Relaxed structures from a DFT study of interstitial H at the coincidence interface of tetragonal MoSi2(110) with N-terminated WC-type TaN(0001)

They can include metastable forms and reference structures, such as a clean host or a free molecule. Learned potentials proposed many of the starting structures, and made any amorphous part.

A slab (HMo26N36Si52Ta27), relaxed in r2SCAN with the first 30 atoms held:
142
Lattice="9.0347 0 0 4.4959 7.8367 0 0 0 36.56" pbc="T T F"
Ta 1.524 0.861 13.285
Ta 4.496 0.863 13.322
Ta 2.999 3.505 13.303
Ta 4.472 6.081 13.3
Ta 7.511 6.122 13.287
Ta 10.539 6.083 13.31
Ta 7.519 0.87 13.385
Ta 6.007 3.479 13.376
Ta 9.02 3.482 13.363
N 9.16 1.657 14.522
N 10.509 4.342 14.503
N 4.483 4.357 14.505
N 7.504 4.51 14.52
N 12.018 6.946 14.511
N 2.969 1.717 14.634
N 5.902 1.678 14.597
N 5.995 6.963 14.581
N 8.972 6.95 14.637
Si 9.589 1.343 16.235
Si 7.448 5.036 16.233
Si 5.285 6.551 16.226
Mo 7.471 7.817 16.174
Si 5.327 1.342 16.294
Si 2.987 2.552 16.283
Si 9.707 6.548 16.286
Mo 5.165 3.935 16.488
Mo 9.79 3.927 16.455
Mo 11.992 7.749 16.491
Si 11.974 5.192 16.64
Si 7.537 2.621 16.73
H 7.524 4.358 5.407
N 7.521 4.36 6.425
N 3.015 1.752 6.527
N 6.078 1.776 6.516
N 8.99 1.781 6.509
N 4.56 4.394 6.503
N 10.487 4.392 6.498
N 6.016 6.922 6.495
N 9.023 6.921 6.498
N 12.032 6.977 6.483
Ta 7.53 0.844 7.512
Ta 1.504 0.873 7.504
Ta 4.512 0.878 7.516
Ta 3.005 3.481 7.508
Ta 5.959 3.457 7.544
Ta 9.082 3.458 7.533
Ta 4.478 6.118 7.489
Ta 10.551 6.116 7.486
Ta 7.514 6.163 7.525
N 7.513 4.351 8.998
N 3.007 1.741 9.103
N 5.996 1.741 9.104
N 9.04 1.738 9.094
N 4.495 4.33 9.089
N 10.533 4.33 9.085
N 6.007 6.984 9.079
N 8.999 6.988 9.086
N 12.022 6.971 9.089
Ta 4.499 6.093 10.446
Ta 7.508 6.096 10.444
Ta 10.516 6.094 10.448
Ta 1.503 0.872 10.456
Ta 4.51 0.873 10.47
Ta 7.522 0.875 10.474
Ta 2.999 3.479 10.457
Ta 6.011 3.482 10.468
Ta 9.02 3.481 10.459
N 5.992 6.958 11.848
N 6.014 1.742 11.904
N 9.03 1.744 11.88
N 3.007 1.754 11.868
N 4.504 4.353 11.856
N 7.516 4.359 11.873
N 10.52 4.353 11.855
N 9.023 6.96 11.864
N 12.021 6.964 11.856
Si 6.378 7.182 18.543
Si 4.074 0.615 18.607
Mo 1.848 1.937 18.633
Mo 8.609 5.863 18.633
Si 8.633 0.598 18.666
Mo 6.339 1.928 18.708
Si 4.108 3.239 18.665
Si 10.848 4.538 18.711
Si 6.327 4.577 18.665
Mo 4.103 5.864 18.713
Si 10.863 7.176 18.667
Si 8.644 3.262 18.769
Si 5.234 1.285 20.944
Si 9.771 1.286 20.922
Si 2.953 2.575 20.907
Si 7.467 2.578 20.947
Mo 5.229 3.891 20.939
Mo 9.745 3.899 20.941
Si 7.492 5.22 20.918
Si 12.021 5.217 20.931
Si 5.215 6.508 20.924
Si 9.716 6.504 20.906
Mo 7.474 7.816 20.916
Mo 11.988 7.822 20.937
Si 4.087 0.624 23.191
Si 8.616 0.623 23.197
Mo 1.839 1.94 23.197
Mo 6.365 1.927 23.199
Si 4.105 3.247 23.182
Si 8.626 3.246 23.193
Si 6.345 4.544 23.193
Si 10.862 4.541 23.206
Mo 4.089 5.866 23.183
Mo 8.613 5.852 23.192
Si 6.36 7.171 23.188
Si 10.875 7.167 23.187
Mo 5.224 3.905 25.407
Si 2.983 5.197 25.424
Si 5.228 1.306 25.456
Si 9.764 1.286 25.474
Si 2.968 2.582 25.496
Si 7.482 2.598 25.458
Mo 9.743 3.9 25.48
Si 7.497 5.21 25.454
Si 5.229 6.508 25.461
Si 9.717 6.504 25.459
Mo 7.465 7.814 25.456
Mo 11.994 7.805 25.48
Mo 6.356 1.985 27.609
Si 6.382 4.525 27.62
Si 10.97 4.51 27.6
Mo 4.148 5.818 27.633
Si 4.079 0.66 27.715
Si 8.588 0.752 27.745
Mo 1.85 1.912 27.712
Mo 8.646 5.86 27.699
Si 10.732 7.314 27.671
Si 4.2 3.236 27.85
Si 8.584 3.233 27.833
Si 6.475 7.113 27.808
Mo 10.95 5.943 29.61
Mo 4.711 7.119 29.642
Si 7.107 0.581 29.673
Si 2.105 3.342 29.747
Si 8.95 4.486 29.855
Si 4.081 4.719 30.057

A slab (HMo26N36Si52Ta27), relaxed in r2SCAN with the first 30 atoms held:
142
Lattice="9.0347 0 0 4.4959 7.8367 0 0 0 36.56" pbc="T T F"
Ta 1.524 0.861 13.285
Ta 4.496 0.863 13.322
Ta 2.999 3.505 13.303
Ta 4.472 6.081 13.3
Ta 7.511 6.122 13.287
Ta 10.539 6.083 13.31
Ta 7.519 0.87 13.385
Ta 6.007 3.479 13.376
Ta 9.02 3.482 13.363
N 9.16 1.657 14.522
N 10.509 4.342 14.503
N 4.483 4.357 14.505
N 7.504 4.51 14.52
N 12.018 6.946 14.511
N 2.969 1.717 14.634
N 5.902 1.678 14.597
N 5.995 6.963 14.581
N 8.972 6.95 14.637
Si 9.589 1.343 16.235
Si 7.448 5.036 16.233
Si 5.285 6.551 16.226
Mo 7.471 7.817 16.174
Si 5.327 1.342 16.294
Si 2.987 2.552 16.283
Si 9.707 6.548 16.286
Mo 5.165 3.935 16.488
Mo 9.79 3.927 16.455
Mo 11.992 7.749 16.491
Si 11.974 5.192 16.64
Si 7.537 2.621 16.73
N 6.027 1.749 6.52
N 9.043 1.748 6.514
N 3.018 1.75 6.503
N 4.517 4.361 6.507
N 7.527 4.364 6.513
N 10.538 4.361 6.506
N 6.013 6.973 6.497
N 9.027 6.974 6.504
N 12.038 6.976 6.509
Ta 1.507 0.871 7.495
Ta 4.515 0.873 7.505
Ta 7.528 0.877 7.516
Ta 3.004 3.484 7.493
Ta 6.018 3.485 7.514
Ta 9.023 3.484 7.51
Ta 4.505 6.1 7.492
Ta 7.513 6.101 7.496
Ta 10.524 6.1 7.495
N 3.004 1.74 9.08
N 6.017 1.742 9.1
N 9.018 1.742 9.092
N 4.506 4.349 9.082
N 7.51 4.347 9.091
N 10.519 4.351 9.08
N 5.998 6.965 9.075
N 9.011 6.968 9.081
N 12.021 6.973 9.084
Ta 1.5 0.871 10.449
Ta 2.999 3.482 10.449
Ta 4.496 6.095 10.448
Ta 7.509 6.096 10.45
Ta 4.512 0.871 10.463
Ta 7.522 0.872 10.477
Ta 6.011 3.482 10.474
Ta 9.019 3.482 10.466
Ta 10.52 6.096 10.451
N 5.99 6.96 11.848
N 6.012 1.74 11.904
N 9.031 1.742 11.881
N 3.007 1.754 11.862
N 4.5 4.353 11.856
N 7.516 4.359 11.88
N 10.523 4.353 11.855
N 9.024 6.963 11.864
N 12.022 6.965 11.859
Si 6.376 7.184 18.544
Si 4.073 0.617 18.608
Mo 1.846 1.939 18.631
Mo 8.607 5.865 18.63
Si 8.631 0.601 18.667
Mo 6.338 1.93 18.707
Si 4.107 3.241 18.666
Si 10.847 4.54 18.711
Si 6.326 4.579 18.665
Mo 4.102 5.866 18.712
Si 10.862 7.178 18.667
Si 8.642 3.264 18.77
Si 5.231 1.289 20.945
Si 9.768 1.29 20.922
Si 2.951 2.579 20.907
Si 7.464 2.583 20.947
Mo 5.226 3.895 20.938
Mo 9.743 3.902 20.939
Si 7.489 5.223 20.919
Si 12.018 5.221 20.931
Si 5.213 6.512 20.925
Si 9.714 6.508 20.905
Mo 7.471 7.819 20.914
Mo 11.986 7.826 20.935
Si 4.085 0.629 23.191
Si 8.612 0.629 23.198
Mo 1.836 1.945 23.194
Mo 6.362 1.934 23.199
Si 4.102 3.253 23.182
Si 8.623 3.252 23.193
Si 6.341 4.549 23.197
Si 10.856 4.546 23.207
Mo 4.085 5.871 23.182
Mo 8.608 5.858 23.185
Si 6.356 7.176 23.189
Si 10.872 7.173 23.187
Mo 5.217 3.912 25.41
Si 12.013 5.201 25.417
Si 9.713 6.507 25.449
Mo 7.464 7.816 25.448
Si 5.227 1.317 25.458
Si 9.759 1.291 25.475
Si 2.968 2.587 25.492
Si 7.482 2.607 25.467
Mo 9.74 3.902 25.474
Si 7.491 5.216 25.456
Si 5.223 6.514 25.468
Mo 11.992 7.811 25.478
Mo 6.364 2.004 27.612
Si 6.372 4.542 27.623
Si 10.967 4.5 27.588
Si 4.074 0.669 27.704
Mo 1.846 1.912 27.691
Mo 4.126 5.823 27.651
Mo 8.624 5.891 27.683
Si 10.726 7.337 27.651
Si 8.593 0.759 27.754
Si 6.467 7.135 27.817
Si 4.198 3.228 27.888
Si 8.596 3.251 27.908
Mo 10.912 5.969 29.582
Si 7.089 0.579 29.678
Si 10.85 3.354 29.723
Mo 4.663 7.084 29.662
Si 8.802 4.624 29.905
Si 3.973 4.676 30.039
H 7.821 4.303 30.979

A slab (HMo26N36Si52Ta27), relaxed in r2SCAN with the first 30 atoms held:
142
Lattice="9.0347 0 0 4.4959 7.8367 0 0 0 36.56" pbc="T T F"
Ta 1.524 0.861 13.285
Ta 4.496 0.863 13.322
Ta 2.999 3.505 13.303
Ta 4.472 6.081 13.3
Ta 7.511 6.122 13.287
Ta 10.539 6.083 13.31
Ta 7.519 0.87 13.385
Ta 6.007 3.479 13.376
Ta 9.02 3.482 13.363
N 9.16 1.657 14.522
N 10.509 4.342 14.503
N 4.483 4.357 14.505
N 7.504 4.51 14.52
N 12.018 6.946 14.511
N 2.969 1.717 14.634
N 5.902 1.678 14.597
N 5.995 6.963 14.581
N 8.972 6.95 14.637
Si 9.589 1.343 16.235
Si 7.448 5.036 16.233
Si 5.285 6.551 16.226
Mo 7.471 7.817 16.174
Si 5.327 1.342 16.294
Si 2.987 2.552 16.283
Si 9.707 6.548 16.286
Mo 5.165 3.935 16.488
Mo 9.79 3.927 16.455
Mo 11.992 7.749 16.491
Si 11.974 5.192 16.64
Si 7.537 2.621 16.73
N 6.027 1.749 6.52
N 9.043 1.748 6.514
N 3.018 1.75 6.503
N 4.517 4.361 6.507
N 7.527 4.364 6.513
N 10.538 4.361 6.506
N 6.013 6.973 6.498
N 9.027 6.974 6.504
N 12.038 6.976 6.509
Ta 1.507 0.871 7.495
Ta 4.515 0.873 7.505
Ta 7.528 0.877 7.516
Ta 3.004 3.484 7.493
Ta 6.018 3.485 7.514
Ta 9.023 3.484 7.51
Ta 4.505 6.1 7.492
Ta 7.513 6.101 7.496
Ta 10.524 6.1 7.495
N 3.004 1.74 9.08
N 6.017 1.742 9.1
N 9.018 1.742 9.092
N 4.506 4.349 9.082
N 7.51 4.347 9.091
N 10.519 4.351 9.08
N 5.998 6.965 9.075
N 9.011 6.968 9.081
N 12.021 6.973 9.084
Ta 1.5 0.871 10.449
Ta 2.999 3.482 10.449
Ta 4.496 6.095 10.448
Ta 7.509 6.096 10.45
Ta 4.512 0.871 10.463
Ta 7.522 0.872 10.477
Ta 6.011 3.482 10.474
Ta 9.019 3.482 10.466
Ta 10.52 6.096 10.451
N 5.99 6.96 11.848
N 6.012 1.74 11.904
N 9.031 1.742 11.881
N 3.007 1.754 11.862
N 4.5 4.353 11.856
N 7.516 4.359 11.879
N 10.523 4.353 11.855
N 9.024 6.963 11.864
N 12.022 6.965 11.859
Si 6.375 7.182 18.545
Si 4.073 0.616 18.608
Mo 1.846 1.938 18.63
Mo 8.608 5.863 18.63
Si 8.631 0.599 18.667
Mo 6.338 1.929 18.705
Si 4.107 3.24 18.666
Si 10.847 4.54 18.712
Si 6.326 4.578 18.666
Mo 4.102 5.865 18.712
Si 10.861 7.177 18.667
Si 8.642 3.263 18.77
Si 5.23 1.286 20.941
Si 9.767 1.287 20.918
Si 2.952 2.578 20.907
Si 7.466 2.581 20.947
Mo 5.227 3.894 20.935
Mo 9.744 3.902 20.939
Si 7.49 5.223 20.92
Si 12.019 5.22 20.933
Si 5.212 6.509 20.93
Si 9.714 6.505 20.908
Mo 7.47 7.816 20.911
Mo 11.985 7.823 20.932
Si 4.082 0.621 23.19
Si 8.612 0.625 23.191
Mo 1.836 1.941 23.184
Mo 6.36 1.932 23.187
Si 4.103 3.251 23.182
Si 8.63 3.253 23.2
Si 10.865 4.548 23.209
Si 6.343 4.551 23.188
Mo 4.087 5.867 23.185
Mo 8.611 5.853 23.192
Si 6.352 7.169 23.197
Si 10.871 7.167 23.186
Si 5.218 1.297 25.44
Si 7.472 2.607 25.424
Mo 5.213 3.911 25.403
Mo 7.467 7.804 25.448
Si 9.767 1.285 25.466
Si 2.956 2.578 25.456
Mo 9.75 3.906 25.483
Si 7.493 5.214 25.472
Si 12.007 5.214 25.476
Si 5.224 6.512 25.499
Si 9.723 6.494 25.474
Mo 11.987 7.815 25.458
Mo 6.334 2.011 27.575
Si 4.048 0.651 27.705
Si 8.548 0.725 27.658
Mo 1.803 1.894 27.682
Si 4.119 3.214 27.659
Si 8.547 3.293 27.706
Si 6.327 4.547 27.673
Mo 4.124 5.764 27.663
Mo 8.667 5.865 27.716
Si 10.719 7.342 27.681
Si 10.993 4.408 27.78
Si 6.436 7.066 27.859
Si 7.105 0.731 29.632
Mo 11.264 6.075 29.674
Mo 4.873 7.694 29.741
Si 9.358 4.542 29.79
Si 9.707 2.247 29.889
Si 4.591 5.33 30.229
H 3.16 4.688 30.58

A slab (HMo26N36Si52Ta27), relaxed in r2SCAN with the first 30 atoms held:
142
Lattice="9.0347 0 0 4.4959 7.8367 0 0 0 36.56" pbc="T T F"
Ta 1.524 0.861 13.285
Ta 4.496 0.863 13.322
Ta 2.999 3.505 13.303
Ta 4.472 6.081 13.3
Ta 7.511 6.122 13.287
Ta 10.539 6.083 13.31
Ta 7.519 0.87 13.385
Ta 6.007 3.479 13.376
Ta 9.02 3.482 13.363
N 9.16 1.657 14.522
N 10.509 4.342 14.503
N 4.483 4.357 14.505
N 7.504 4.51 14.52
N 12.018 6.946 14.511
N 2.969 1.717 14.634
N 5.902 1.678 14.597
N 5.995 6.963 14.581
N 8.972 6.95 14.637
Si 9.589 1.343 16.235
Si 7.448 5.036 16.233
Si 5.285 6.551 16.226
Mo 7.471 7.817 16.174
Si 5.327 1.342 16.294
Si 2.987 2.552 16.283
Si 9.707 6.548 16.286
Mo 5.165 3.935 16.488
Mo 9.79 3.927 16.455
Mo 11.992 7.749 16.491
Si 11.974 5.192 16.64
Si 7.537 2.621 16.73
N 6.027 1.749 6.52
N 9.043 1.748 6.514
N 3.018 1.75 6.503
N 4.517 4.361 6.507
N 7.527 4.364 6.513
N 10.538 4.361 6.506
N 6.013 6.973 6.497
N 9.027 6.974 6.504
N 12.038 6.976 6.509
Ta 1.507 0.871 7.495
Ta 4.515 0.873 7.505
Ta 7.528 0.877 7.516
Ta 3.005 3.484 7.493
Ta 6.018 3.485 7.514
Ta 9.023 3.484 7.51
Ta 4.505 6.1 7.492
Ta 7.513 6.101 7.496
Ta 10.524 6.1 7.495
N 3.004 1.74 9.08
N 6.017 1.742 9.1
N 9.018 1.742 9.092
N 4.506 4.349 9.082
N 7.51 4.347 9.091
N 10.519 4.351 9.08
N 5.998 6.965 9.075
N 9.011 6.968 9.081
N 12.021 6.973 9.084
Ta 1.5 0.871 10.449
Ta 2.999 3.482 10.449
Ta 4.496 6.095 10.448
Ta 7.509 6.096 10.45
Ta 4.512 0.871 10.463
Ta 7.522 0.872 10.477
Ta 6.011 3.482 10.474
Ta 9.019 3.482 10.466
Ta 10.52 6.096 10.451
N 5.991 6.96 11.848
N 6.012 1.74 11.904
N 9.031 1.742 11.881
N 3.007 1.754 11.862
N 4.5 4.353 11.856
N 7.516 4.359 11.879
N 10.523 4.353 11.855
N 9.024 6.963 11.864
N 12.022 6.965 11.859
Si 6.377 7.183 18.542
Si 4.074 0.617 18.606
Mo 1.847 1.938 18.636
Mo 8.609 5.864 18.635
Si 8.631 0.599 18.666
Mo 6.339 1.929 18.711
Si 4.108 3.24 18.664
Si 10.847 4.539 18.711
Si 6.327 4.578 18.664
Mo 4.102 5.865 18.716
Si 10.863 7.178 18.666
Si 8.643 3.263 18.768
Si 5.231 1.286 20.944
Si 9.77 1.288 20.92
Si 2.953 2.577 20.907
Si 7.466 2.581 20.946
Mo 5.228 3.894 20.944
Mo 9.744 3.901 20.943
Si 7.493 5.223 20.917
Si 12.021 5.22 20.927
Si 5.216 6.512 20.922
Si 9.715 6.506 20.907
Mo 7.473 7.817 20.918
Mo 11.987 7.824 20.943
Si 4.085 0.624 23.197
Si 8.614 0.629 23.197
Mo 1.838 1.941 23.196
Mo 6.361 1.931 23.204
Si 4.104 3.249 23.183
Si 8.625 3.249 23.194
Si 6.347 4.549 23.186
Si 10.86 4.545 23.197
Mo 4.09 5.868 23.188
Mo 8.612 5.857 23.197
Si 6.359 7.174 23.189
Si 10.872 7.172 23.19
Mo 5.222 3.912 25.417
Si 12.008 5.213 25.408
Si 5.226 1.297 25.463
Si 9.763 1.283 25.476
Si 2.95 2.579 25.477
Si 7.474 2.597 25.453
Mo 9.741 3.895 25.475
Si 7.499 5.215 25.454
Si 5.231 6.526 25.455
Si 9.723 6.507 25.474
Mo 7.46 7.819 25.471
Mo 11.994 7.817 25.484
Mo 6.337 1.992 27.62
Si 10.946 4.559 27.601
Mo 4.132 5.808 27.582
Si 4.062 0.63 27.738
Mo 1.85 1.934 27.729
Si 4.148 3.226 27.698
Si 6.379 4.563 27.651
Mo 8.671 5.857 27.688
Si 10.745 7.299 27.726
Si 8.593 0.73 27.768
Si 8.593 3.232 27.75
Si 6.451 7.099 27.869
Si 7.041 0.733 29.694
Si 2.531 3.343 29.703
Si 9.283 4.447 29.726
Mo 11.318 5.985 29.716
Mo 4.551 7.136 29.747
Si 4.712 4.455 29.838
H 12.48 6.477 31.103

A slab (HMo26N36Si52Ta27), relaxed in r2SCAN with the first 30 atoms held:
142
Lattice="9.0347 0 0 4.4959 7.8367 0 0 0 36.56" pbc="T T F"
Ta 1.524 0.861 13.285
Ta 4.496 0.863 13.322
Ta 2.999 3.505 13.303
Ta 4.472 6.081 13.3
Ta 7.511 6.122 13.287
Ta 10.539 6.083 13.31
Ta 7.519 0.87 13.385
Ta 6.007 3.479 13.376
Ta 9.02 3.482 13.363
N 9.16 1.657 14.522
N 10.509 4.342 14.503
N 4.483 4.357 14.505
N 7.504 4.51 14.52
N 12.018 6.946 14.511
N 2.969 1.717 14.634
N 5.902 1.678 14.597
N 5.995 6.963 14.581
N 8.972 6.95 14.637
Si 9.589 1.343 16.235
Si 7.448 5.036 16.233
Si 5.285 6.551 16.226
Mo 7.471 7.817 16.174
Si 5.327 1.342 16.294
Si 2.987 2.552 16.283
Si 9.707 6.548 16.286
Mo 5.165 3.935 16.488
Mo 9.79 3.927 16.455
Mo 11.992 7.749 16.491
Si 11.974 5.192 16.64
Si 7.537 2.621 16.73
N 6.027 1.749 6.52
N 9.043 1.748 6.514
N 3.018 1.75 6.503
N 4.517 4.361 6.507
N 7.527 4.365 6.513
N 10.538 4.361 6.506
N 6.013 6.973 6.497
N 9.027 6.974 6.504
N 12.038 6.976 6.509
Ta 1.507 0.871 7.495
Ta 4.515 0.873 7.505
Ta 7.528 0.877 7.516
Ta 3.004 3.484 7.493
Ta 6.018 3.485 7.514
Ta 9.023 3.484 7.51
Ta 4.505 6.1 7.492
Ta 7.513 6.101 7.495
Ta 10.524 6.1 7.495
N 3.004 1.74 9.08
N 6.017 1.742 9.1
N 9.018 1.742 9.092
N 4.506 4.349 9.082
N 7.51 4.347 9.091
N 10.519 4.351 9.08
N 5.998 6.965 9.075
N 9.011 6.968 9.081
N 12.021 6.973 9.084
Ta 1.5 0.871 10.449
Ta 2.999 3.482 10.449
Ta 4.496 6.095 10.448
Ta 7.509 6.096 10.45
Ta 4.512 0.871 10.463
Ta 7.522 0.872 10.477
Ta 6.011 3.482 10.474
Ta 9.019 3.482 10.466
Ta 10.52 6.096 10.451
N 5.99 6.96 11.848
N 6.012 1.74 11.904
N 9.031 1.742 11.881
N 3.007 1.754 11.862
N 4.5 4.353 11.856
N 7.516 4.358 11.879
N 10.523 4.353 11.856
N 9.024 6.963 11.864
N 12.022 6.965 11.859
Si 6.377 7.184 18.542
Si 4.072 0.617 18.605
Mo 1.847 1.939 18.635
Mo 8.608 5.865 18.635
Si 8.632 0.6 18.666
Mo 6.338 1.93 18.709
Si 4.108 3.241 18.664
Si 10.847 4.54 18.711
Si 6.326 4.579 18.664
Mo 4.102 5.866 18.715
Si 10.863 7.178 18.666
Si 8.644 3.264 18.768
Si 5.23 1.287 20.941
Si 9.77 1.289 20.921
Si 2.951 2.578 20.906
Si 7.465 2.581 20.942
Mo 5.228 3.894 20.941
Mo 9.745 3.903 20.943
Si 7.492 5.225 20.917
Si 12.022 5.222 20.932
Si 5.214 6.512 20.926
Si 9.714 6.508 20.904
Mo 7.471 7.819 20.919
Mo 11.986 7.826 20.939
Si 4.08 0.624 23.194
Si 8.616 0.626 23.196
Mo 1.836 1.944 23.204
Mo 6.36 1.93 23.195
Si 4.102 3.252 23.181
Si 8.626 3.253 23.185
Si 10.863 4.549 23.201
Si 6.344 4.551 23.183
Mo 4.089 5.871 23.19
Mo 8.611 5.857 23.195
Si 6.356 7.175 23.194
Si 10.874 7.17 23.185
Si 5.223 1.305 25.435
Si 7.475 2.597 25.421
Mo 5.221 3.916 25.401
Si 7.486 5.218 25.447
Si 12.024 5.212 25.435
Si 9.77 1.292 25.488
Si 2.959 2.58 25.497
Mo 9.742 3.906 25.478
Si 5.231 6.515 25.501
Si 9.711 6.503 25.472
Mo 7.461 7.815 25.475
Mo 12 7.81 25.477
Mo 6.344 1.989 27.567
Si 10.956 4.536 27.593
Si 6.365 4.556 27.634
Si 10.767 7.324 27.649
Si 4.069 0.679 27.683
Si 8.569 0.768 27.738
Si 4.213 3.241 27.72
Si 8.537 3.253 27.696
Mo 4.148 5.8 27.664
Mo 8.678 5.879 27.741
Mo 1.843 1.961 27.768
Si 6.464 7.083 27.924
H 9.092 6.418 29.501
Mo 10.975 5.975 29.605
Si 7.057 0.623 29.667
Si 2.696 3.428 29.701
Mo 4.715 7.334 29.706
Si 9.358 3.921 29.786
Si 4.237 5.025 30.317

A slab (HMo26N36Si52Ta27), relaxed in r2SCAN with the first 30 atoms held:
142
Lattice="9.0347 0 0 4.4959 7.8367 0 0 0 36.56" pbc="T T F"
Ta 1.524 0.861 13.285
Ta 4.496 0.863 13.322
Ta 2.999 3.505 13.303
Ta 4.472 6.081 13.3
Ta 7.511 6.122 13.287
Ta 10.539 6.083 13.31
Ta 7.519 0.87 13.385
Ta 6.007 3.479 13.376
Ta 9.02 3.482 13.363
N 9.16 1.657 14.522
N 10.509 4.342 14.503
N 4.483 4.357 14.505
N 7.504 4.51 14.52
N 12.018 6.946 14.511
N 2.969 1.717 14.634
N 5.902 1.678 14.597
N 5.995 6.963 14.581
N 8.972 6.95 14.637
Si 9.589 1.343 16.235
Si 7.448 5.036 16.233
Si 5.285 6.551 16.226
Mo 7.471 7.817 16.174
Si 5.327 1.342 16.294
Si 2.987 2.552 16.283
Si 9.707 6.548 16.286
Mo 5.165 3.935 16.488
Mo 9.79 3.927 16.455
Mo 11.992 7.749 16.491
Si 11.974 5.192 16.64
Si 7.537 2.621 16.73
N 6.027 1.749 6.52
N 9.043 1.748 6.514
N 3.018 1.75 6.503
N 4.517 4.361 6.507
N 7.527 4.364 6.513
N 10.538 4.361 6.506
N 6.013 6.973 6.498
N 9.027 6.974 6.504
N 12.038 6.976 6.509
Ta 1.507 0.871 7.495
Ta 4.515 0.873 7.505
Ta 7.528 0.877 7.516
Ta 3.004 3.484 7.493
Ta 6.018 3.485 7.514
Ta 9.023 3.484 7.51
Ta 4.505 6.1 7.492
Ta 7.513 6.101 7.496
Ta 10.524 6.1 7.495
N 3.004 1.74 9.08
N 6.017 1.742 9.1
N 9.018 1.742 9.092
N 4.506 4.349 9.082
N 7.51 4.347 9.091
N 10.519 4.351 9.08
N 5.998 6.965 9.075
N 9.011 6.968 9.081
N 12.021 6.973 9.084
Ta 1.5 0.871 10.449
Ta 2.999 3.482 10.449
Ta 4.496 6.095 10.448
Ta 7.509 6.096 10.45
Ta 4.512 0.871 10.463
Ta 7.522 0.872 10.477
Ta 6.011 3.482 10.474
Ta 9.019 3.482 10.466
Ta 10.52 6.096 10.451
N 5.99 6.96 11.848
N 6.012 1.74 11.904
N 9.031 1.742 11.881
N 3.007 1.754 11.862
N 4.5 4.353 11.856
N 7.516 4.358 11.88
N 10.523 4.353 11.856
N 9.024 6.963 11.864
N 12.022 6.965 11.859
Si 6.377 7.183 18.542
Si 4.073 0.616 18.607
Mo 1.847 1.939 18.634
Mo 8.608 5.864 18.633
Si 8.632 0.6 18.666
Mo 6.338 1.929 18.708
Si 4.108 3.24 18.665
Si 10.848 4.539 18.711
Si 6.327 4.578 18.664
Mo 4.103 5.865 18.715
Si 10.863 7.178 18.667
Si 8.644 3.264 18.768
Si 5.231 1.286 20.941
Si 9.771 1.288 20.921
Si 2.952 2.577 20.907
Si 7.466 2.581 20.944
Mo 5.228 3.894 20.94
Mo 9.745 3.902 20.942
Si 7.491 5.224 20.917
Si 12.022 5.221 20.932
Si 5.215 6.511 20.927
Si 9.715 6.506 20.905
Mo 7.472 7.817 20.918
Mo 11.987 7.825 20.937
Si 4.082 0.623 23.191
Si 8.617 0.625 23.195
Mo 1.839 1.941 23.198
Mo 6.361 1.929 23.195
Si 4.103 3.249 23.183
Si 8.627 3.252 23.186
Si 10.865 4.546 23.202
Si 6.343 4.551 23.184
Mo 4.09 5.868 23.185
Mo 8.611 5.857 23.197
Si 6.356 7.173 23.202
Si 10.874 7.17 23.182
Si 5.221 1.297 25.446
Si 7.478 2.601 25.423
Mo 5.214 3.908 25.399
Si 12.024 5.215 25.435
Si 9.773 1.297 25.484
Si 2.957 2.579 25.494
Mo 9.749 3.891 25.47
Si 7.497 5.214 25.461
Si 5.225 6.504 25.504
Si 9.719 6.508 25.463
Mo 7.454 7.828 25.479
Mo 11.999 7.811 25.465
Mo 6.361 1.989 27.564
Si 6.362 4.519 27.636
Si 10.913 4.567 27.581
Si 8.575 0.732 27.683
Si 4.202 3.191 27.691
Si 8.545 3.258 27.745
Mo 4.135 5.741 27.665
Mo 8.668 5.865 27.677
Si 10.738 7.344 27.668
Si 4.06 0.625 27.758
Si 6.421 7.017 27.805
Mo 1.826 1.948 27.852
Si 7.145 0.685 29.643
H 1.392 1.234 29.628
Mo 11.061 6.07 29.647
Si 2.762 3.62 29.669
Si 9.349 4.273 29.731
Mo 4.887 7.505 29.665
Si 4.279 5.183 30.351
